Relaxed crystal structures

TlSb (C2/m), relaxed in rev-vdW-DF2:
{"group": "C2/m", "cell": {"a": 12.655, "b": 4.074, "c": 5.233, "beta": 108.82}, "sites": [["Tl", "4i", 0.0999, 0, 0.3171], ["Sb", "4i", 0.3326, 0, 0.133]]}
